Relaxed structures: amorphous Ta86Nb14 oxide

A learned potential made each cell by melting and quenching, and DFT then relaxed it at 0 K.

A cell of the glass, with its volume free (Nb4O70Ta24), relaxed in r2SCAN+rVV10:
98
Lattice="10.9987 0 0 0 10.9987 0 0 0 10.9987" pbc="T T T"
O 0.822 6.151 0.062
O 0.299 1.925 0.167
O 4.352 3.565 0.304
O 6.849 10.659 0.394
O 8.579 1.801 0.574
O 6.553 5.177 0.689
O 4.667 9.629 0.801
Nb 6.418 8.644 0.917
O 10.561 10.308 0.857
Ta 7.933 3.814 1.061
O 2.661 7.299 1.081
O 8.246 8.65 1.489
Ta 10.32 1.359 1.622
Ta 3.082 9.145 1.563
O 2.023 4.387 1.659
Nb 7.255 0.773 1.757
O 6.634 2.582 1.946
Nb 3.666 3.666 2.043
O 5.609 7.514 2.104
O 0.088 7.857 2.118
O 3.798 1.757 2.207
Ta 1.236 6.15 2.159
O 2.135 10.601 2.207
O 9.491 2.972 2.455
O 8.27 5.085 2.471
O 8.96 0.121 2.565
Ta 9.776 9.097 2.616
O 0.706 1.526 2.82
O 4.546 5.019 2.961
O 10.856 5.382 3.14
O 6.357 10.753 3.12
O 3.548 8.521 3.27
Ta 2.541 1.024 3.43
O 2.477 6.355 3.488
Ta 4.505 6.877 3.765
Ta 9.337 4.368 3.871
O 10.974 9.938 3.93
O 8.849 8.25 4.047
O 2.586 2.894 4.097
O 6.401 6.303 4.262
O 3.893 0.03 4.409
O 5.682 8.578 4.537
O 7.755 3.583 4.702
O 10.743 3.392 4.944
Ta 5.672 10.59 4.917
Ta 7.281 7.677 5.127
O 1.416 0.826 5.175
O 9.182 5.896 5.211
O 6.165 1.387 5.4
Ta 1.352 2.826 5.689
O 3.99 6.683 5.657
Ta 0.607 10.091 5.704
O 0.588 8.111 5.82
O 7.43 9.805 5.811
Ta 6.505 3.157 6.051
O 5.073 4.311 6.075
O 2.058 4.569 6.244
Ta 10.288 6.877 6.375
O 4.928 9.929 6.648
O 10.104 10.514 6.625
O 3.218 2.148 6.726
O 6.72 7.028 6.803
Ta 3.546 5.388 6.973
O 8.965 7.986 7.032
O 2.083 9.975 7.025
O 0.637 2.22 7.318
O 7.954 3.636 7.297
Ta 8.361 10.028 7.562
O 10.656 5.787 7.777
O 5.904 2.353 7.867
Nb 3.689 9.935 7.959
O 7.771 0.693 8.055
Ta 3.977 2.277 8.337
O 2.591 6.388 8.26
O 6.975 9.095 8.433
O 4.145 4.235 8.561
Ta 7.29 7.203 8.664
Ta 7.817 2.477 8.764
O 6.318 5.582 8.802
O 4.189 0.418 8.938
O 9.608 2.295 9.105
O 3.741 8.47 9.096
O 0.751 0.147 9.219
O 9.476 9.667 9.157
Ta 0.596 2.195 9.258
O 0.566 7.884 9.326
O 0.529 4.101 9.387
O 8.908 6.724 9.436
O 2.481 2.321 9.488
Ta 10.51 5.608 9.8
Ta 2.407 7.362 10.019
Ta 0.107 9.687 10.101
O 6.904 3.278 10.211
Ta 5.312 4.936 10.309
O 3.951 6.167 10.434
O 6.412 7.638 10.389
O 1.996 9.221 10.799
O 9.348 4.581 10.894
